Computed properties of Y8O3N (C222)

This crystal was built from Sc2O (I41/amd; itself a constructed crystal) by replacing Sc by Y, then replacing 25% of the O by N in an ordered pattern.

VASP relaxed the cell in r2SCAN, with PBE PAW potentials (N, O, Y_sv), a 520 eV cutoff, Gaussian smearing of 0.1 eV. That geometry also served for optPBE-vdW (VASP). A copy was also relaxed with PBEsol (VASP) and the machine-learned potential SevenNet-0.

Computing times, on virtual CPUs of a shared AMD EPYC server
Method | k-points | One run
r2SCAN (VASP) | 5×5×5 | 3.1 min on 6 CPUs
PBEsol (VASP) | 5×5×5 | 4 min on 2 CPUs
optPBE-vdW (VASP) | 5×5×5 | 5.6 min on 2 CPUs
SevenNet-0 | n/a | under 1 s on 1 CPU
One run is the wall time to compute the 12-atom cell from scratch, at fixed geometry with those k-points, plus any analysis of its bands, orbitals and charges, which differs between methods.

optPBE-vdW is a nonlocal van der Waals functional whose exchange was fitted to molecular dimers. The density of states is a broadened average over interpolated bands, and can be 20% or more from the value at the Fermi level itself.

The crystal is orthorhombic, C222 (No. 21), with a = 6.736 Å, b = 10.743 Å, c = 6.737 Å. Its sites are N 2c (0, 1/2, 1/2); O 2a (0, 0, 0), 4k (1/4, 1/4, 0.250); Y 8l (0.252, 0.0162, 0.251), 4h (0, 0.2706, 1/2), 4g (0, 0.2311, 0).

Property | r2SCAN | PBEsol | SevenNet-0 | optPBE-vdW
Formation energy (eV/atom) | −1.901 | −1.819 | −1.758 | n/a
Volume per atom (Å³) | 20.32 | 19.56 | 20.26 | n/a
Bulk modulus (GPa) | n/a | n/a | 101 | n/a
Density of states within 0.4 eV of E_F (states/eV per atom) | 0.63 | 0.72 | n/a | 0.70

It has no band gap in r2SCAN, and the states at the Fermi level are mainly Y d and Y p.

At 0 K, SevenNet-0 finds no imaginary vibration at the zone centre. Its r2SCAN energy of mixing from Y2O and Y2N in the I41/amd structure is −11 meV/atom.